Relaxed structures: P21/m TaSe3(001) on I4/mmm MoSi2(001)

3 cells of TaSe3(001) on 10 of MoSi2(001), with [010] along [130]; the film is strained by +2.4% and −4.1% in the plane and +1.5% along its normal. The learned potential PET-MAD placed the film on the substrate, for up to three pairs of terminations. DFT then relaxed up to 6 Å on each side of the interface, with the rest of the substrate held and the rest of the film rigid, and the same atoms of each slab alone.

The interface (30 Mo, 72 Se, 60 Si and 24 Ta atoms), relaxed in r2SCAN+rVV10:
186
Lattice="3.1979 9.5937 0 -9.5937 3.1979 0 0 0 44.8" pbc="T T F"
Si -1.597 1.596 6.749
Si -7.992 4.794 6.749
Si -4.794 4.794 6.749
Si -1.597 4.794 6.749
Si -7.992 7.992 6.749
Si -4.794 7.992 6.749
Si -1.597 7.992 6.749
Si 1.601 7.992 6.749
Si -4.794 11.19 6.749
Si -1.597 11.19 6.749
Mo -6.396 3.196 7.988
Mo -3.198 3.196 7.988
Mo 0 3.196 7.988
Mo -6.396 6.394 7.988
Mo -3.198 6.394 7.988
Mo 0 6.394 7.988
Mo -6.396 9.592 7.988
Mo -3.198 9.592 7.988
Mo 0 9.592 7.988
Mo 3.198 9.592 7.988
Si -1.599 1.598 9.245
Si -7.994 4.795 9.245
Si -4.796 4.795 9.245
Si -1.599 4.795 9.245
Si 1.599 4.796 9.245
Si -4.796 7.993 9.245
Si -1.599 7.993 9.245
Si 1.599 7.993 9.245
Si -4.796 11.191 9.245
Si -1.599 11.191 9.245
Si 0 0 10.548
Si -6.396 3.198 10.548
Si -3.198 3.198 10.548
Si 0 3.198 10.548
Si -6.396 6.396 10.548
Si -3.198 6.396 10.548
Si 0 6.396 10.548
Si -6.396 9.594 10.548
Si -3.198 9.594 10.548
Si 0 9.594 10.548
Mo -4.797 1.599 11.819
Mo -1.599 1.599 11.819
Mo -7.995 4.797 11.819
Mo -4.797 4.797 11.819
Mo -1.599 4.797 11.819
Mo 1.599 4.797 11.819
Mo -4.797 7.995 11.819
Mo -1.599 7.995 11.819
Mo 1.599 7.995 11.819
Mo -4.797 11.193 11.819
Si -6.397 3.194 13.122
Si -3.192 3.198 13.123
Si -0.002 3.195 13.112
Si -6.391 6.392 13.117
Si -3.192 6.396 13.125
Si -0.002 6.396 13.117
Si -6.393 9.599 13.115
Si -3.192 9.598 13.122
Si -0.004 9.594 13.121
Si 3.196 9.593 13.114
Si -4.784 1.615 14.437
Si -1.613 1.59 14.421
Si -7.988 4.793 14.407
Si -4.788 4.779 14.432
Si -1.599 4.806 14.44
Si -7.988 7.989 14.392
Si -4.789 7.998 14.419
Si -1.592 8.007 14.441
Si 1.592 7.992 14.413
Si -4.794 11.197 14.423
Mo -6.41 3.198 15.722
Mo -3.2 3.186 15.737
Mo 0.001 3.197 15.691
Mo -6.385 6.384 15.68
Mo -3.184 6.387 15.726
Mo 0.028 6.396 15.687
Mo -6.403 9.598 15.685
Mo -3.168 9.635 15.727
Mo 0.007 9.595 15.709
Mo 3.172 9.581 15.707
Si 1.565 4.749 16.869
Si -8.092 4.786 16.912
Si -4.781 4.769 16.937
Si -4.743 8.04 16.877
Si -4.757 1.588 16.998
Si -1.527 1.629 16.978
Si -1.548 4.828 17.017
Si -1.623 7.976 16.991
Si 1.594 8.01 16.951
Si -4.85 11.198 16.965
Se -6.985 7.634 18.967
Se -7.737 4.447 19.192
Se 0.783 8.606 19.2
Se -5.392 10.725 19.252
Se -1.524 2.153 19.366
Se -0.606 5.422 19.442
Se -2.647 7.995 19.49
Se -1.729 11.192 19.546
Se -3.876 4.767 19.621
Ta 1.795 6.508 20.224
Ta 2.954 9.607 20.21
Ta 0.672 3.299 20.279
Ta -3.675 2.914 21.445
Ta -2.513 6.131 21.398
Ta -1.558 9.364 21.426
Se -7.471 7.78 21.928
Se -8.546 4.566 21.97
Se -3.819 8.303 22.024
Se -6.402 10.947 21.959
Se -4.875 5.146 22.102
Se -0.211 7.159 22.119
Se 0.825 10.303 22.107
Se -1.312 3.907 22.166
Se -2.776 11.539 22.159
Se -3.526 2.899 24.224
Se -2.46 6.097 24.224
Se -1.394 9.294 24.224
Se 0.109 1.69 24.373
Se 1.175 4.888 24.373
Se 2.241 8.085 24.373
Se -5.743 5.427 24.642
Se -4.677 8.625 24.642
Se -3.611 11.823 24.642
Ta -1.214 3.912 24.938
Ta -0.148 7.11 24.938
Ta 0.918 10.308 24.938
Ta -5.349 3.515 26.37
Ta -4.283 6.713 26.37
Ta -3.217 9.911 26.37
Se -0.809 2.047 26.681
Se 0.257 5.245 26.681
Se 1.323 8.443 26.681
Se -2.981 4.499 26.973
Se -1.916 7.697 26.973
Se -0.85 10.895 26.973
Se -6.419 5.644 27.464
Se -5.353 8.842 27.464
Se -4.287 12.04 27.464
Se -5.046 3.421 29.192
Se -3.98 6.619 29.192
Se -2.914 9.817 29.192
Se -8.478 4.559 29.686
Se -7.412 7.757 29.686
Se -6.347 10.955 29.686
Se -1.061 3.82 29.973
Se 0.005 7.018 29.973
Se 1.071 10.216 29.973
Ta -6.109 5.55 30.294
Ta -5.043 8.748 30.294
Ta -3.977 11.946 30.294
Ta -0.648 1.952 31.715
Ta 0.418 5.15 31.715
Ta 1.484 8.348 31.715
Se -5.711 3.63 32.025
Se -4.645 6.828 32.025
Se -3.579 10.026 32.025
Se -1.966 4.178 32.275
Se -0.9 7.376 32.275
Se 0.166 10.574 32.275
Se -7.933 6.158 32.432
Se -6.867 9.356 32.432
Se -5.801 12.554 32.432
Se -0.603 1.943 34.458
Se 0.463 5.141 34.458
Se 1.529 8.339 34.458
Se -6.561 3.927 34.667
Se -5.495 7.125 34.667
Se -4.429 10.323 34.667
Se -2.874 4.487 34.825
Se -1.808 7.685 34.825
Se -0.742 10.883 34.825
Ta -7.893 6.15 35.177
Ta -6.827 9.348 35.177
Ta -5.761 12.546 35.177
Ta -2.448 2.568 36.523
Ta -1.382 5.766 36.523
Ta -0.316 8.964 36.523
Se -7.532 4.253 36.927
Se -6.466 7.451 36.927
Se -5.4 10.649 36.927
Se -0.089 3.555 37.2
Se 0.977 6.753 37.2
Se 2.043 9.951 37.2
Se -3.054 4.549 38.019
Se -1.988 7.747 38.019
Se -0.922 10.945 38.019

The strained slab of P21/m TaSe3(001) alone (72 Se and 24 Ta atoms), relaxed in r2SCAN+rVV10:
96
Lattice="3.1979 9.5937 0 -9.5937 3.1979 0 0 0 33.6" pbc="T T F"
Se -8.414 4.519 7.129
Se -7.348 7.717 7.129
Se -6.282 10.915 7.129
Se -1.775 2.305 7.927
Se -0.709 5.503 7.928
Se 0.357 8.701 7.927
Se -3.878 4.784 8.181
Se -2.812 7.982 8.181
Se -1.746 11.18 8.181
Ta 0.569 3.301 8.605
Ta 1.634 6.499 8.605
Ta 2.7 9.697 8.605
Ta -3.581 2.91 9.935
Ta -2.515 6.108 9.935
Ta -1.449 9.306 9.935
Se -8.593 4.573 10.306
Se -7.527 7.771 10.306
Se -6.461 10.969 10.306
Se -4.876 5.12 10.518
Se -3.81 8.318 10.518
Se -2.744 11.515 10.518
Se -1.256 3.911 10.67
Se -0.19 7.109 10.67
Se 0.876 10.306 10.67
Se -3.501 2.885 12.694
Se -2.435 6.083 12.694
Se -1.369 9.281 12.694
Se 0.135 1.676 12.843
Se 1.201 4.874 12.843
Se 2.267 8.072 12.843
Se -5.717 5.414 13.112
Se -4.651 8.612 13.112
Se -3.585 11.81 13.112
Ta -1.189 3.899 13.408
Ta -0.123 7.097 13.408
Ta 0.943 10.295 13.408
Ta -5.323 3.502 14.84
Ta -4.257 6.7 14.84
Ta -3.191 9.898 14.84
Se -0.784 2.034 15.151
Se 0.282 5.231 15.151
Se 1.348 8.429 15.151
Se -2.956 4.485 15.443
Se -1.89 7.683 15.443
Se -0.824 10.881 15.443
Se -6.393 5.631 15.934
Se -5.327 8.829 15.934
Se -4.261 12.027 15.934
Se -5.02 3.407 17.661
Se -3.954 6.605 17.661
Se -2.888 9.803 17.661
Se -8.453 4.546 18.155
Se -7.387 7.744 18.155
Se -6.321 10.941 18.155
Se -1.035 3.807 18.443
Se 0.031 7.005 18.443
Se 1.097 10.203 18.443
Ta -6.083 5.536 18.764
Ta -5.017 8.734 18.764
Ta -3.951 11.932 18.764
Ta -0.622 1.939 20.185
Ta 0.444 5.137 20.185
Ta 1.51 8.335 20.185
Se -5.686 3.617 20.495
Se -4.62 6.815 20.495
Se -3.554 10.013 20.495
Se -1.94 4.165 20.745
Se -0.874 7.363 20.745
Se 0.192 10.561 20.745
Se -7.907 6.145 20.901
Se -6.841 9.343 20.901
Se -5.775 12.541 20.901
Se -0.577 1.93 22.927
Se 0.488 5.128 22.927
Se 1.554 8.325 22.927
Se -6.535 3.914 23.137
Se -5.469 7.112 23.137
Se -4.403 10.31 23.137
Se -2.848 4.473 23.295
Se -1.782 7.671 23.295
Se -0.716 10.869 23.295
Ta -7.867 6.137 23.647
Ta -6.801 9.335 23.647
Ta -5.735 12.533 23.647
Ta -2.423 2.555 24.993
Ta -1.357 5.753 24.993
Ta -0.291 8.951 24.993
Se -7.507 4.24 25.397
Se -6.441 7.438 25.397
Se -5.375 10.636 25.397
Se -0.064 3.541 25.669
Se 1.002 6.739 25.669
Se 2.068 9.937 25.669
Se -3.028 4.536 26.489
Se -1.962 7.734 26.489
Se -0.896 10.931 26.489
